Relaxed structures: Fm-3m Ag(111) on R-3m Sr3P2O8(0001)

13 cells of Ag(111) on 4 of Sr3P2O8(0001), with [4-1-3] along [1-210]; the film is strained by +3.0% and +3.0% in the plane and −2.2% along its normal. The learned potential PET-MAD placed the film on the substrate, for up to three pairs of terminations. DFT then relaxed up to 6 Å on each side of the interface, with the rest of the substrate held and the rest of the film rigid, and the same atoms of each slab alone.

The interface (Ag65O96P24Sr36), relaxed in r2SCAN+rVV10:
221
Lattice="10.7265 0 0 -5.3633 9.2895 0 0 0 43.2" pbc="T T F"
Sr -2.68 4.644 6.653
Sr 2.683 4.644 6.653
Sr -5.362 9.288 6.653
Sr 0.001 9.288 6.653
O 2.671 0.104 7.016
O 8.034 0.104 7.016
O 1.434 2.281 7.025
O 3.938 2.265 7.027
O 6.798 2.281 7.025
O 9.301 2.265 7.027
O -0.011 4.748 7.016
O 5.352 4.748 7.016
O -1.247 6.926 7.025
O 1.256 6.91 7.027
O 4.116 6.926 7.025
O 6.619 6.91 7.027
P 2.681 1.547 7.559
P 8.044 1.547 7.559
P -0.001 6.192 7.559
P 5.363 6.192 7.559
Sr 0.002 3.102 8.966
Sr 5.365 3.102 8.966
O 2.68 4.639 8.96
O 8.043 4.639 8.96
Sr -2.68 7.747 8.966
Sr 2.684 7.747 8.966
O -0.002 9.284 8.96
O 5.362 9.284 8.96
O 2.679 1.536 9.101
O 8.042 1.536 9.101
O -0.003 6.18 9.101
O 5.36 6.18 9.101
P -2.682 4.644 10.494
P 2.681 4.644 10.494
P -5.364 9.289 10.494
P -0.001 9.289 10.494
O 0.002 1.458 11
O 5.365 1.458 11
O -1.422 3.913 11.005
O 1.417 3.918 11.004
O 3.942 3.913 11.005
O 6.78 3.918 11.004
O -2.68 6.102 11
O 2.683 6.102 11
O -4.103 8.558 11.005
O -1.265 8.563 11.004
O 1.26 8.558 11.005
O 4.099 8.563 11.004
Sr 2.682 1.548 11.527
Sr 8.045 1.548 11.527
Sr 0 6.193 11.527
Sr 5.363 6.193 11.527
Sr 0 3.096 13.08
Sr 5.363 3.096 13.08
Sr -2.682 7.741 13.08
Sr 2.682 7.741 13.08
O 1.258 0.726 13.619
O 4.105 0.726 13.619
O 6.621 0.726 13.619
O 9.469 0.726 13.619
O 2.682 3.192 13.619
O 8.045 3.192 13.619
O -1.424 5.371 13.619
O 1.424 5.371 13.619
O 3.939 5.371 13.619
O 6.787 5.371 13.619
O 0 7.837 13.619
O 5.363 7.837 13.619
P 0 0 14.145
P 5.363 0 14.145
P -2.682 4.645 14.145
P 2.682 4.645 14.145
O 0 3.096 15.513
O 5.363 3.096 15.513
O -2.682 7.741 15.513
O 2.682 7.741 15.513
Sr 2.682 1.548 15.594
Sr 8.045 1.548 15.594
Sr 0 6.193 15.594
Sr 5.363 6.193 15.594
O 0 0 15.674
O 5.363 0 15.674
O -2.682 4.645 15.674
O 2.682 4.645 15.674
P 0 3.096 17.042
P 5.363 3.096 17.042
P -2.682 7.741 17.042
P 2.682 7.741 17.042
O -1.258 2.37 17.569
O 1.258 2.37 17.569
O 4.105 2.37 17.569
O 6.621 2.37 17.569
O 0 4.549 17.569
O 5.363 4.549 17.569
O -3.939 7.015 17.569
O -1.424 7.015 17.569
O 1.424 7.015 17.569
O 3.939 7.015 17.569
O -2.682 9.194 17.569
O 2.682 9.194 17.569
Sr 0 0 18.108
Sr 5.363 0 18.108
Sr -2.682 4.645 18.108
Sr 2.682 4.645 18.108
Sr 2.682 1.548 19.66
Sr 8.045 1.548 19.66
Sr 0 6.193 19.66
Sr 5.363 6.193 19.66
O 0.007 1.647 20.163
O 5.365 1.631 20.182
O -1.255 3.837 20.183
O 1.272 3.837 20.199
O 4.103 3.823 20.182
O 6.631 3.82 20.186
O -2.693 6.277 20.171
O 2.681 6.285 20.173
O -3.955 8.466 20.192
O -1.426 8.462 20.179
O 1.412 8.469 20.183
O 3.94 8.475 20.194
P 0.006 3.101 20.688
P 5.365 3.09 20.689
P -2.689 7.733 20.686
P 2.676 7.74 20.691
O 2.686 1.521 22.096
O 8.081 1.519 22.1
O 5.273 6.143 22.124
O 0.009 6.195 22.14
Sr -0.016 0.055 22.218
O -0.007 3.072 22.219
O 5.363 3.087 22.221
Sr -2.669 4.654 22.223
Sr 2.725 4.691 22.233
O -2.679 7.712 22.217
O 2.663 7.723 22.224
Sr -0.019 9.265 22.223
P 2.69 1.549 23.637
P 8.037 1.549 23.64
P 0.002 6.179 23.683
P 5.357 6.208 23.663
O 5.373 7.674 24.144
O 3.93 0.807 24.179
O 6.775 0.826 24.156
O 9.282 0.834 24.215
O 1.423 0.853 24.178
O 2.719 3.004 24.153
O 8.025 3.001 24.155
O -1.244 5.433 24.204
O 1.266 5.465 24.218
O 6.631 5.5 24.163
O -0.019 7.623 24.232
O 4.124 5.505 24.284
Sr 0.009 3.088 24.532
Sr 5.372 3.095 24.53
Sr -2.696 7.75 24.53
Sr 2.677 7.766 24.541
Ag 5.658 0.878 27.326
Ag 8.553 1.585 27.294
Ag 1.509 5.174 27.268
Ag 4.391 5.847 27.256
Ag -0.517 7.338 27.307
Ag 5.242 8.718 27.288
Ag 2.764 0.183 27.395
Ag 3.544 3.021 27.376
Ag -1.384 4.486 27.35
Ag -3.45 6.567 27.445
Ag 0.698 2.282 27.497
Ag 6.502 3.739 27.466
Ag 2.351 8.039 27.56
Ag 4.005 1.362 29.629
Ag 6.896 2.018 29.627
Ag -0.992 2.796 29.63
Ag 1.931 3.513 29.647
Ag 4.814 4.217 29.625
Ag -0.109 5.645 29.597
Ag 2.764 6.293 29.628
Ag 5.593 7.051 29.611
Ag -2.176 7.772 29.624
Ag 3.637 9.251 29.645
Ag 1.116 0.587 29.651
Ag 7.727 4.925 29.674
Ag 0.651 8.501 29.658
Ag 7.318 0.409 31.909
Ag -0.52 1.124 31.909
Ag 2.368 1.839 31.909
Ag 5.255 2.553 31.909
Ag 8.143 3.268 31.909
Ag 0.305 3.982 31.909
Ag 3.193 4.697 31.909
Ag 6.081 5.412 31.909
Ag -1.758 6.126 31.909
Ag 1.13 6.841 31.909
Ag 4.018 7.555 31.909
Ag -3.821 8.27 31.909
Ag -0.933 8.984 31.909
Ag 2.784 0.171 34.202
Ag 5.671 0.885 34.202
Ag 8.559 1.6 34.202
Ag 0.721 2.314 34.202
Ag 3.609 3.029 34.202
Ag 6.497 3.743 34.202
Ag -1.342 4.458 34.202
Ag 1.546 5.173 34.202
Ag 4.434 5.887 34.202
Ag -3.405 6.602 34.202
Ag -0.517 7.316 34.202
Ag 2.371 8.031 34.202
Ag 5.259 8.745 34.202
Ag 1.131 0.648 36.497
Ag 4.019 1.363 36.497
Ag 6.907 2.077 36.497
Ag -0.931 2.792 36.497
Ag 1.956 3.506 36.497
Ag 4.844 4.221 36.497
Ag 7.732 4.935 36.497
Ag -0.106 5.65 36.497
Ag 2.782 6.364 36.497
Ag 5.669 7.079 36.497
Ag -2.169 7.794 36.497
Ag 0.719 8.508 36.497
Ag 3.607 9.223 36.497

The strained slab of Fm-3m Ag(111) alone (Ag65), relaxed in r2SCAN+rVV10:
65
Lattice="10.7265 0 0 -5.3633 9.2895 0 0 0 22.4" pbc="T T F"
Ag 2.748 0.163 6.657
Ag 5.636 0.877 6.657
Ag 8.524 1.592 6.657
Ag 0.685 2.306 6.656
Ag 3.573 3.021 6.656
Ag 6.462 3.735 6.656
Ag -1.378 4.451 6.656
Ag 1.51 5.165 6.656
Ag 4.398 5.879 6.656
Ag -3.441 6.594 6.656
Ag -0.552 7.308 6.657
Ag 2.336 8.024 6.656
Ag 5.224 8.737 6.656
Ag 1.096 0.632 8.92
Ag 3.984 1.347 8.92
Ag 6.872 2.061 8.92
Ag -0.967 2.776 8.92
Ag 1.921 3.49 8.92
Ag 4.809 4.205 8.92
Ag 7.697 4.92 8.92
Ag -0.141 5.634 8.92
Ag 2.746 6.349 8.92
Ag 5.634 7.063 8.92
Ag -2.204 7.778 8.92
Ag 0.683 8.492 8.92
Ag 3.572 9.207 8.92
Ag 7.292 0.4 11.197
Ag -0.546 1.114 11.197
Ag 2.342 1.829 11.197
Ag 5.229 2.543 11.197
Ag 8.117 3.258 11.197
Ag 0.279 3.972 11.197
Ag 3.167 4.687 11.197
Ag 6.055 5.402 11.197
Ag -1.784 6.116 11.197
Ag 1.104 6.831 11.197
Ag 3.992 7.545 11.197
Ag -3.847 8.26 11.197
Ag -0.959 8.974 11.197
Ag 2.757 0.161 13.49
Ag 5.645 0.875 13.49
Ag 8.533 1.59 13.49
Ag 0.695 2.304 13.49
Ag 3.583 3.019 13.49
Ag 6.47 3.733 13.49
Ag -1.368 4.448 13.49
Ag 1.52 5.163 13.49
Ag 4.408 5.877 13.49
Ag -3.431 6.592 13.49
Ag -0.543 7.306 13.49
Ag 2.345 8.021 13.49
Ag 5.233 8.735 13.49
Ag 1.105 0.638 15.786
Ag 3.993 1.353 15.786
Ag 6.881 2.067 15.786
Ag -0.957 2.782 15.786
Ag 1.93 3.496 15.786
Ag 4.818 4.211 15.786
Ag 7.706 4.925 15.786
Ag -0.132 5.64 15.786
Ag 2.756 6.354 15.786
Ag 5.643 7.069 15.786
Ag -2.195 7.784 15.786
Ag 0.693 8.498 15.786
Ag 3.581 9.213 15.786
